Relaxed structures: P4/mmm MnIr(101) on Pm-3m VRh3(111)

1 cell of MnIr(101) on 1 of VRh3(111), with [1-1-1] along [10-1]; the film is strained by +2.2% and −2.3% in the plane and +0.0% along its normal. The learned potential PET-MAD placed the film on the substrate, for up to three pairs of terminations. DFT then relaxed up to 6 Å on each side of the interface, with the rest of the substrate held and the rest of the film rigid, and the same atoms of each slab alone.

The interface (12 Ir, 12 Mn, 18 Rh and 6 V atoms), relaxed in r2SCAN+rVV10:
48
Lattice="5.3306 0 0 -2.6653 4.6164 0 0 0 38.4" pbc="T T F"
Rh 0.001 1.569 7.283
Rh -1.319 3.835 7.281
Rh 1.304 3.842 7.282
V 2.668 1.541 7.44
V -0.008 3.082 9.304
Rh 1.324 0.768 9.439
Rh 4 0.769 9.439
Rh 2.662 3.086 9.439
Rh 2.666 0.004 11.601
Rh 1.334 2.305 11.602
Rh 3.993 2.308 11.602
V 0.005 0.003 11.66
V 2.662 1.534 13.722
Rh -0.003 1.538 13.766
Rh -1.333 3.846 13.768
Rh 1.332 3.847 13.758
Rh 1.308 0.757 15.941
Rh 3.983 0.766 15.92
Rh 2.652 3.07 15.924
V -0.003 3.074 16.017
Rh 1.316 2.29 18.083
Rh 3.99 2.303 18.071
Rh -0.023 4.606 18.081
V 2.635 4.593 18.091
Mn 1.402 0.808 20.297
Ir 4.065 0.805 20.254
Mn 0.055 3.109 20.26
Ir 2.732 3.111 20.254
Ir 1.301 2.29 22.442
Mn 3.969 2.289 22.443
Ir -0.023 4.594 22.441
Mn 2.639 4.597 22.438
Ir -0.126 1.466 24.621
Mn 2.541 1.465 24.608
Ir -1.458 3.773 24.621
Mn 1.211 3.774 24.614
Mn 1.114 0.645 26.79
Ir 3.779 0.645 26.79
Mn -0.219 2.954 26.79
Ir 2.446 2.954 26.79
Ir 0.987 2.111 28.965
Mn 3.652 2.111 28.965
Ir -0.346 4.419 28.965
Mn 2.319 4.419 28.965
Ir -0.473 1.268 31.14
Mn 2.193 1.268 31.14
Ir -1.805 3.577 31.14
Mn 0.86 3.577 31.14

The strained slab of P4/mmm MnIr(101) alone (12 Ir and 12 Mn atoms), relaxed in r2SCAN+rVV10:
24
Lattice="5.3306 0 0 -2.6653 4.6164 0 0 0 24" pbc="T T F"
Mn 1.308 0.752 6.51
Mn -0.024 3.06 6.51
Ir 3.987 0.755 6.622
Ir 2.654 3.064 6.622
Ir 1.24 2.251 8.748
Mn 3.914 2.251 8.737
Ir -0.092 4.559 8.748
Mn 2.581 4.56 8.737
Ir -0.186 1.423 10.92
Mn 2.477 1.425 10.911
Ir -1.519 3.732 10.92
Mn 1.144 3.733 10.911
Mn 1.038 0.597 13.087
Ir 3.703 0.597 13.087
Mn -0.295 2.905 13.087
Ir 2.37 2.905 13.087
Ir 0.911 2.062 15.262
Mn 3.576 2.062 15.262
Ir -0.422 4.371 15.262
Mn 2.244 4.371 15.262
Ir -0.548 1.22 17.437
Mn 2.117 1.22 17.437
Ir -1.881 3.528 17.437
Mn 0.784 3.528 17.437
